Relaxed surfaces of NbMnSi (P-62m)

Miller indices refer to the conventional cell with roughly a = 6.4 Å, c = 3.6 Å. A slab's termination, or an adsorbate's site, needn't be the most stable one. Unless it was free, the lattice is the bulk crystal's, which may come from another functional.

A (11-21) slab (30 Mn, 30 Nb and 30 Si atoms), relaxed in r2SCAN with the first 30 atoms held:
90
Lattice="9.6008 0 0 0 11.2574 0 0 0 25.562" pbc="T T F"
Mn 6.394 0 10.991
Si 8.8 0 10.997
Mn 1.593 5.629 10.991
Si 4 5.629 10.997
Si 2.68 1.876 12.173
Si 7.48 3.753 12.173
Si 7.48 7.504 12.173
Si 2.68 9.382 12.173
Nb 5.28 2.303 12.391
Nb 0.479 3.326 12.391
Nb 0.479 7.932 12.391
Nb 5.28 8.954 12.391
Mn 8.03 1.415 12.772
Mn 3.23 4.213 12.772
Mn 3.23 7.044 12.772
Mn 8.03 9.842 12.772
Nb 1.005 0 12.963
Nb 5.805 5.629 12.963
Mn 3.791 0 13.382
Si 6.197 0 13.389
Si 1.397 5.629 13.389
Mn 8.591 5.629 13.382
Si 0.077 1.876 14.565
Si 4.877 3.753 14.565
Si 4.877 7.504 14.565
Si 0.077 9.382 14.565
Nb 2.677 2.303 14.782
Nb 7.477 3.326 14.782
Nb 7.477 7.932 14.782
Nb 2.677 8.954 14.782
Si 7.922 1.889 7.342
Si 3.121 3.739 7.342
Si 3.121 7.518 7.342
Si 7.922 9.368 7.342
Nb 0.905 2.398 7.765
Nb 5.706 3.23 7.765
Nb 5.706 8.027 7.765
Nb 0.905 8.859 7.765
Mn 3.688 1.383 7.952
Mn 8.489 4.245 7.952
Mn 8.489 7.012 7.952
Mn 3.688 9.874 7.952
Nb 6.234 0 8.255
Nb 1.434 5.629 8.255
Si 1.757 0 8.429
Si 6.558 5.629 8.429
Mn 8.954 0 8.538
Mn 4.154 5.629 8.538
Si 5.283 1.864 9.844
Si 0.483 3.765 9.844
Si 0.483 7.492 9.844
Si 5.283 9.394 9.844
Nb 7.901 2.299 10.017
Nb 3.101 3.33 10.017
Nb 3.101 7.928 10.017
Nb 7.901 8.959 10.017
Mn 1.047 1.395 10.337
Mn 5.847 4.234 10.337
Mn 5.847 7.024 10.337
Mn 1.047 9.863 10.337
Nb 3.571 0 10.543
Nb 8.371 5.629 10.543
Mn 5.437 1.423 15.202
Mn 0.637 4.206 15.202
Mn 0.637 7.051 15.202
Mn 5.437 9.835 15.202
Nb 7.979 0 15.361
Nb 3.179 5.629 15.361
Si 3.545 0 15.745
Si 8.346 5.629 15.745
Mn 1.145 0 15.859
Mn 5.946 5.629 15.859
Si 7.097 1.926 17.107
Nb 0.115 2.221 17.107
Nb 4.915 3.407 17.107
Si 2.297 3.703 17.107
Si 2.297 7.554 17.107
Nb 4.915 7.85 17.107
Nb 0.115 9.036 17.107
Si 7.097 9.332 17.107
Nb 5.436 0 17.488
Nb 0.636 5.629 17.488
Mn 2.942 1.408 17.661
Mn 7.742 4.221 17.661
Mn 7.742 7.036 17.661
Mn 2.942 9.85 17.661
Mn 8.243 0 18.182
Mn 3.443 5.629 18.182
Si 1.03 0 18.341
Si 5.831 5.629 18.341

A (20-21) slab (30 Mn, 30 Nb and 30 Si atoms, net moment 0.7 μB), relaxed in r2SCAN with the first 28 atoms held:
90
Lattice="9.6008 0 0 -4.3942 12.2314 0 0 0 25.7857" pbc="T T F"
Si 0.483 0.183 11.061
Nb 0.886 5.821 11.094
Si -1.714 6.299 11.061
Nb -1.311 11.937 11.094
Mn 5.833 0.373 11.792
Mn 3.636 6.489 11.792
Nb 8.409 1.601 12.521
Si 0.483 3.636 12.528
Nb 6.212 7.717 12.521
Si -1.714 9.752 12.528
Mn 1.593 1.437 12.907
Si 4 1.434 12.914
Mn 5.833 2.978 12.899
Nb 3.083 3.945 12.895
Mn -0.604 7.553 12.907
Si 1.803 7.55 12.914
Mn 3.636 9.094 12.899
Nb 0.886 10.06 12.895
Nb -1.718 4.886 13.295
Si 5.283 5.364 13.262
Nb -3.915 11.001 13.295
Si 3.086 11.48 13.262
Mn 1.033 5.554 13.993
Mn -1.164 11.669 13.993
Nb 5.805 0.666 14.722
Si 7.48 2.701 14.729
Nb 3.608 6.782 14.722
Si 5.283 8.817 14.729
Mn -0.706 8.355 7.473
Si 5.732 5.502 8.068
Si 3.45 11.612 8.083
Nb 1.775 9.604 8.304
Si -0.313 3.261 8.399
Mn 6.823 3.284 8.44
Nb 4.179 3.436 8.383
Mn 4.542 9.405 8.392
Si -2.621 9.526 8.359
Mn 1.535 4.765 8.459
Mn -0.693 10.913 8.453
Nb -1.259 5.695 8.619
Nb -3.543 11.93 8.625
Si 3.119 1.073 8.758
Si 0.982 7.143 8.763
Nb 5.698 0.573 8.994
Nb 3.551 6.664 8.985
Mn 6.296 7.448 9.427
Mn 8.434 1.298 9.496
Nb 1.421 2.496 10.278
Nb -0.773 8.636 10.307
Si 3.075 4.568 10.384
Si 0.875 10.692 10.399
Mn -3.339 10.032 10.643
Mn 4.192 2.378 10.7
Si 6.61 2.362 10.711
Mn -1.141 3.912 10.659
Nb 5.715 4.898 10.722
Mn 2.002 8.488 10.697
Si 4.43 8.467 10.69
Nb 3.511 10.998 10.716
Si 1.362 0.433 15.117
Nb 0.458 2.996 15.056
Si -0.817 6.613 15.112
Nb -1.73 9.127 15.068
Mn 8.566 0.482 15.172
Mn 3.2 2.01 15.161
Mn 6.375 6.589 15.176
Mn 1.044 8.159 15.151
Si 2.688 4.423 15.397
Si 0.493 10.558 15.408
Nb 5.291 3.918 15.53
Nb 3.09 10.061 15.493
Mn -1.535 4.599 16.241
Mn -3.824 10.686 16.404
Nb 1.044 5.779 16.786
Nb -1.189 11.878 16.822
Si 4.882 1.689 17.057
Si 2.696 7.784 17.088
Nb 7.483 2.134 17.181
Nb 5.343 8.055 17.164
Mn 0.725 1.191 17.328
Mn 3.838 5.577 17.299
Si 6.225 5.551 17.448
Mn -1.484 7.189 17.403
Mn 1.6 11.7 17.355
Nb 2.652 3.022 17.518
Nb 0.477 9.14 17.533
Si 3.982 11.966 17.491
Si 0.091 3.53 17.711
Si -2.097 9.556 17.733
Mn 3.41 9.782 18.308
